Relaxed structures: P63/mmc Ru(0001) on F-43m InP(111)B

9 cells of Ru(0001) on 4 of InP(111)B, with [1-210] along [10-1]; the film is strained by +2.8% and +2.8% in the plane and −1.2% along its normal. The learned potential PET-MAD placed the film on the substrate, for up to three pairs of terminations. DFT then relaxed up to 6 Å on each side of the interface, with the rest of the substrate held and the rest of the film rigid, and the same atoms of each slab alone.

The interface (In28P28Ru54), relaxed in r2SCAN+rVV10:
110
Lattice="8.3241 0 0 -4.162 7.2089 0 0 0 48" pbc="T T F"
P -2.079 6.01 6.585
In -2.077 3.839 8.153
In -3.952 7.098 8.159
In -0.203 7.091 8.16
P 6.247 1.202 8.742
In 2.088 3.614 9.044
P 2.087 1.191 9.334
P -0.014 4.817 9.333
P 4.189 4.822 9.335
In 6.242 1.203 11.523
In 2.081 1.203 11.859
In 0.002 4.806 11.859
In 4.161 4.806 11.86
P 0 2.403 12.619
P 4.162 2.403 12.619
P -2.081 6.007 12.619
P 2.081 6.007 12.619
In 0 2.403 15.168
In 4.162 2.403 15.168
In -2.081 6.007 15.168
In 2.081 6.007 15.168
P 0 0 16.017
P 4.162 0 16.017
P -2.081 3.604 16.017
P 2.081 3.604 16.017
In 0 0 18.566
In 4.162 0 18.566
In -2.081 3.604 18.566
In 2.081 3.604 18.566
P 2.081 1.202 19.416
P 6.243 1.202 19.416
P 0 4.806 19.416
P 4.162 4.806 19.416
In 2.081 1.202 21.964
In 6.243 1.202 21.964
In 0 4.806 21.964
In 4.162 4.806 21.964
P 0 2.403 22.814
P 4.162 2.403 22.814
P -2.081 6.007 22.814
P 2.081 6.007 22.814
In 2.015 5.968 25.316
In 0.013 2.358 25.358
In 4.242 2.451 25.449
In -2.103 6.042 25.36
P 4.155 0.011 26.22
P 2.08 3.586 26.217
P -1.956 3.673 26.224
P 4.065 7.146 26.227
In 1.799 3.841 28.726
In -1.201 4.115 28.653
In 3.535 6.849 28.703
In 0.038 6.863 28.732
P 1.746 1.017 29.275
P 5.916 1.756 29.25
P 4.486 4.233 29.262
Ru 5.899 0.162 30.93
Ru 4.471 2.584 30.918
Ru 0.313 5 30.889
Ru 3.087 5.036 30.933
Ru -1.038 2.571 30.989
Ru -2.459 5.034 30.994
Ru 0.404 0.246 31.072
Ru 3.034 0.217 31.08
Ru 1.7 2.533 31.062
Ru 5.892 1.782 33.038
Ru -1.042 4.199 33.017
Ru 4.488 4.202 33.04
Ru 0.36 6.572 33.05
Ru 0.321 1.802 33.112
Ru 3.132 1.806 33.076
Ru 1.71 4.231 33.055
Ru -2.443 6.585 33.109
Ru 3.104 6.595 33.076
Ru 3.118 0.191 35.144
Ru 5.868 0.2 35.132
Ru -1.071 2.614 35.147
Ru 1.716 2.617 35.143
Ru 4.5 2.602 35.134
Ru -2.442 4.992 35.144
Ru 0.312 5.005 35.128
Ru 3.102 5.002 35.134
Ru 0.321 0.196 35.165
Ru 0.352 1.784 37.25
Ru 3.127 1.784 37.25
Ru 5.901 1.784 37.25
Ru -1.035 4.187 37.25
Ru 1.739 4.187 37.25
Ru 4.514 4.187 37.25
Ru -2.423 6.59 37.25
Ru 0.352 6.59 37.25
Ru 3.127 6.59 37.25
Ru 0.351 0.183 39.373
Ru 3.126 0.183 39.373
Ru 5.9 0.183 39.373
Ru -1.036 2.586 39.373
Ru 1.738 2.586 39.373
Ru 4.513 2.586 39.373
Ru -2.424 4.989 39.373
Ru 0.351 4.989 39.373
Ru 3.126 4.989 39.373
Ru 0.352 1.785 41.394
Ru 3.126 1.785 41.394
Ru 5.901 1.785 41.394
Ru -1.036 4.188 41.394
Ru 1.739 4.188 41.394
Ru 4.514 4.188 41.394
Ru -2.423 6.59 41.394
Ru 0.352 6.59 41.394
Ru 3.126 6.59 41.394

The strained slab of P63/mmc Ru(0001) alone (Ru54), relaxed in r2SCAN+rVV10:
54
Lattice="8.3241 0 0 -4.162 7.2089 0 0 0 24" pbc="T T F"
Ru 0.334 0.197 6.834
Ru 3.109 0.196 6.834
Ru 5.884 0.197 6.834
Ru -1.053 2.599 6.834
Ru 1.722 2.6 6.834
Ru 4.496 2.6 6.834
Ru -2.44 5.003 6.834
Ru 0.334 5.003 6.834
Ru 3.109 5.002 6.834
Ru 0.336 1.797 8.832
Ru 3.111 1.797 8.832
Ru 5.886 1.797 8.832
Ru -1.051 4.2 8.832
Ru 1.724 4.2 8.832
Ru 4.498 4.2 8.832
Ru -2.438 6.603 8.832
Ru 0.336 6.603 8.832
Ru 3.111 6.603 8.832
Ru 0.324 0.203 10.93
Ru 3.098 0.203 10.93
Ru 5.873 0.203 10.93
Ru -1.064 2.606 10.93
Ru 1.711 2.606 10.93
Ru 4.485 2.606 10.93
Ru -2.451 5.009 10.93
Ru 0.323 5.009 10.93
Ru 3.098 5.009 10.93
Ru 0.337 1.797 13.041
Ru 3.112 1.797 13.041
Ru 5.887 1.797 13.041
Ru -1.05 4.2 13.041
Ru 1.725 4.2 13.041
Ru 4.5 4.2 13.041
Ru -2.437 6.603 13.041
Ru 0.337 6.603 13.041
Ru 3.112 6.603 13.041
Ru 0.336 0.196 15.165
Ru 3.111 0.196 15.165
Ru 5.886 0.196 15.165
Ru -1.051 2.599 15.165
Ru 1.724 2.599 15.165
Ru 4.498 2.599 15.165
Ru -2.438 5.002 15.165
Ru 0.336 5.002 15.165
Ru 3.111 5.002 15.165
Ru 0.337 1.798 17.185
Ru 3.112 1.798 17.185
Ru 5.886 1.798 17.185
Ru -1.05 4.201 17.185
Ru 1.724 4.201 17.185
Ru 4.499 4.201 17.185
Ru -2.438 6.604 17.185
Ru 0.337 6.604 17.185
Ru 3.112 6.604 17.185
